Relaxed structures: Fm-3m LuN(100) on F-43m AlP(100)

5 cells of LuN(100) on 4 of AlP(100), with [031] along [01-1]; the film is strained by +3.6% and +3.6% in the plane and −1.1% along its normal. The learned potential PET-MAD placed the film on the substrate, for up to three pairs of terminations. DFT then relaxed up to 6 Å on each side of the interface, with the rest of the substrate held and the rest of the film rigid, and the same atoms of each slab alone.

The interface (28 Al, 50 Lu, 50 N and 28 P atoms), relaxed in r2SCAN+rVV10:
156
Lattice="0 7.7267 0 -7.7267 0 0 0 0 53.76" pbc="T T F"
P -1.931 0.253 6.841
P -1.929 3.616 6.841
P -5.794 4.116 6.841
P -5.792 7.479 6.841
Al -5.791 1.935 6.869
Al -1.928 5.798 6.869
Al -7.725 0 8.249
Al -3.862 3.863 8.249
Al 0 3.86 8.252
Al -3.864 7.724 8.252
P -7.709 1.929 9.642
P -3.88 1.931 9.639
P -3.846 5.792 9.642
P -0.017 5.794 9.639
Al -5.792 1.932 11.016
Al -1.932 1.931 10.992
Al -5.795 5.794 10.992
Al -1.929 5.796 11.016
P -5.795 0 12.369
P -1.932 0 12.369
P -5.795 3.863 12.369
P -1.932 3.863 12.369
Al -3.863 0 13.735
Al 0 0 13.735
Al -3.863 3.863 13.735
Al 0 3.863 13.735
P -3.863 1.932 15.101
P 0 1.932 15.101
P -3.863 5.795 15.101
P 0 5.795 15.101
Al -5.795 1.932 16.466
Al -1.932 1.932 16.466
Al -5.795 5.795 16.466
Al -1.932 5.795 16.466
P -5.795 0 17.832
P -1.932 0 17.832
P -5.795 3.863 17.832
P -1.932 3.863 17.832
Al -7.712 3.9 19.202
Al -3.863 3.916 19.202
Al -3.878 7.689 19.203
Al 0 7.674 19.201
P -7.691 1.922 20.46
P -3.914 1.941 20.461
P -7.696 5.785 20.678
P -3.885 5.804 20.679
Al -1.941 1.954 21.705
Al -5.804 1.915 21.887
Al -1.924 5.811 22.039
Al -5.791 5.776 22.156
P -1.581 0.198 23.258
P -2.284 3.718 23.255
P -5.626 0.147 23.438
P -5.97 3.669 23.448
Al -3.561 1.045 24.107
Al -0.339 2.807 24.108
N -3.563 1.25 25.961
Lu -5.828 1.908 26.015
N -0.345 2.618 25.965
Lu -2.813 3.652 26.047
Lu -1.109 0.217 26.057
Lu -7.283 5.097 26.118
Lu -4.337 6.499 26.122
N -4.967 4.391 26.248
N -1.967 5.803 26.186
N -6.68 7.228 26.248
Lu -3.472 1.167 28.344
N -5.819 1.931 28.321
Lu -0.443 2.698 28.341
N -1.215 0.416 28.355
N -2.702 3.455 28.35
Lu -5.081 4.206 28.403
N -7.37 4.959 28.365
Lu -1.957 5.795 28.392
N -4.269 6.64 28.37
Lu -6.557 7.379 28.407
Lu -1.184 0.388 30.69
N -3.502 1.161 30.69
Lu -5.82 1.933 30.69
N -0.412 2.706 30.69
Lu -2.73 3.479 30.69
N -5.048 4.251 30.69
Lu -7.366 5.024 30.69
N -1.957 5.797 30.69
Lu -4.275 6.569 30.69
N -6.593 7.342 30.69
N -1.184 0.388 33.023
Lu -3.502 1.161 33.023
N -5.82 1.933 33.023
Lu -0.412 2.706 33.023
N -2.73 3.479 33.023
Lu -5.048 4.251 33.023
N -7.366 5.024 33.023
Lu -1.957 5.797 33.023
N -4.275 6.569 33.023
Lu -6.593 7.342 33.023
Lu -1.184 0.388 35.355
N -3.502 1.161 35.355
Lu -5.82 1.933 35.355
N -0.412 2.706 35.355
Lu -2.73 3.479 35.355
N -5.048 4.251 35.355
Lu -7.366 5.024 35.355
N -1.957 5.797 35.355
Lu -4.275 6.569 35.355
N -6.593 7.342 35.355
N -1.184 0.388 37.688
Lu -3.502 1.161 37.688
N -5.82 1.933 37.688
Lu -0.412 2.706 37.688
N -2.73 3.479 37.688
Lu -5.048 4.251 37.688
N -7.366 5.024 37.688
Lu -1.957 5.797 37.688
N -4.275 6.569 37.688
Lu -6.593 7.342 37.688
Lu -1.184 0.388 40.021
N -3.502 1.161 40.021
Lu -5.82 1.933 40.021
N -0.412 2.706 40.021
Lu -2.73 3.479 40.021
N -5.048 4.251 40.021
Lu -7.366 5.024 40.021
N -1.957 5.797 40.021
Lu -4.275 6.569 40.021
N -6.593 7.342 40.021
N -1.184 0.388 42.353
Lu -3.502 1.161 42.353
N -5.82 1.933 42.353
Lu -0.412 2.706 42.353
N -2.73 3.479 42.353
Lu -5.048 4.251 42.353
N -7.366 5.024 42.353
Lu -1.957 5.797 42.353
N -4.275 6.569 42.353
Lu -6.593 7.342 42.353
Lu -1.184 0.385 44.672
N -3.502 1.165 44.694
Lu -5.82 1.93 44.672
N -0.411 2.71 44.694
Lu -2.729 3.475 44.672
N -5.048 4.255 44.694
Lu -7.365 5.021 44.672
N -1.957 5.801 44.694
Lu -4.275 6.566 44.672
N -6.593 7.346 44.694
N -1.184 0.389 46.946
Lu -3.502 1.159 46.937
N -5.82 1.935 46.946
Lu -0.411 2.705 46.937
N -2.73 3.48 46.946
Lu -5.047 4.25 46.937
N -7.366 5.025 46.946
Lu -1.956 5.796 46.937
N -4.275 6.571 46.946
Lu -6.593 7.341 46.937

The strained slab of Fm-3m LuN(100) alone (50 Lu and 50 N atoms), relaxed in r2SCAN+rVV10:
100
Lattice="0 7.7267 0 -7.7267 0 0 0 0 34.56" pbc="T T F"
Lu -1.185 0.387 6.874
N -3.503 1.165 6.889
Lu -5.822 1.931 6.874
N -0.413 2.709 6.889
Lu -2.731 3.477 6.874
N -5.049 4.256 6.889
Lu -7.366 5.024 6.874
N -1.959 5.8 6.889
Lu -4.275 6.567 6.874
N -6.595 7.346 6.889
N -1.185 0.39 9.117
Lu -3.504 1.158 9.126
N -5.821 1.935 9.116
Lu -0.413 2.704 9.126
N -2.73 3.481 9.117
Lu -5.049 4.249 9.126
N -7.366 5.026 9.116
Lu -1.958 5.795 9.126
N -4.275 6.571 9.117
Lu -6.594 7.34 9.126
Lu -1.185 0.388 11.448
N -3.503 1.161 11.448
Lu -5.821 1.933 11.448
N -0.413 2.706 11.448
Lu -2.731 3.479 11.448
N -5.049 4.251 11.448
Lu -7.367 5.024 11.448
N -1.958 5.797 11.448
Lu -4.276 6.569 11.448
N -6.594 7.342 11.448
N -1.185 0.388 13.78
Lu -3.503 1.161 13.78
N -5.821 1.933 13.78
Lu -0.413 2.706 13.78
N -2.731 3.479 13.78
Lu -5.049 4.251 13.78
N -7.367 5.024 13.78
Lu -1.958 5.797 13.78
N -4.276 6.569 13.78
Lu -6.594 7.342 13.78
Lu -1.185 0.388 16.113
N -3.503 1.161 16.113
Lu -5.821 1.933 16.113
N -0.413 2.706 16.113
Lu -2.731 3.479 16.113
N -5.049 4.251 16.113
Lu -7.367 5.024 16.113
N -1.958 5.797 16.113
Lu -4.276 6.569 16.113
N -6.594 7.342 16.113
N -1.185 0.388 18.446
Lu -3.503 1.161 18.446
N -5.821 1.933 18.446
Lu -0.413 2.706 18.446
N -2.731 3.479 18.446
Lu -5.049 4.251 18.446
N -7.367 5.024 18.446
Lu -1.958 5.797 18.446
N -4.276 6.569 18.446
Lu -6.594 7.342 18.446
Lu -1.185 0.388 20.779
N -3.503 1.161 20.779
Lu -5.821 1.933 20.779
N -0.413 2.706 20.779
Lu -2.731 3.479 20.779
N -5.049 4.251 20.779
Lu -7.367 5.024 20.779
N -1.958 5.797 20.779
Lu -4.276 6.569 20.779
N -6.594 7.342 20.779
N -1.185 0.388 23.111
Lu -3.503 1.161 23.111
N -5.821 1.933 23.111
Lu -0.413 2.706 23.111
N -2.731 3.479 23.111
Lu -5.049 4.251 23.111
N -7.367 5.024 23.111
Lu -1.958 5.797 23.111
N -4.276 6.569 23.111
Lu -6.594 7.342 23.111
Lu -1.185 0.385 25.43
Lu -5.821 1.93 25.43
Lu -2.73 3.476 25.43
Lu -7.366 5.021 25.43
Lu -4.276 6.566 25.43
N -3.503 1.165 25.452
N -0.413 2.71 25.452
N -5.048 4.255 25.452
N -1.958 5.801 25.452
N -6.594 7.346 25.452
N -1.185 0.39 27.704
Lu -3.503 1.16 27.695
N -5.821 1.935 27.704
Lu -0.412 2.705 27.695
N -2.731 3.48 27.704
Lu -5.048 4.25 27.695
N -7.367 5.026 27.704
Lu -1.958 5.796 27.695
N -4.276 6.571 27.704
Lu -6.594 7.341 27.695
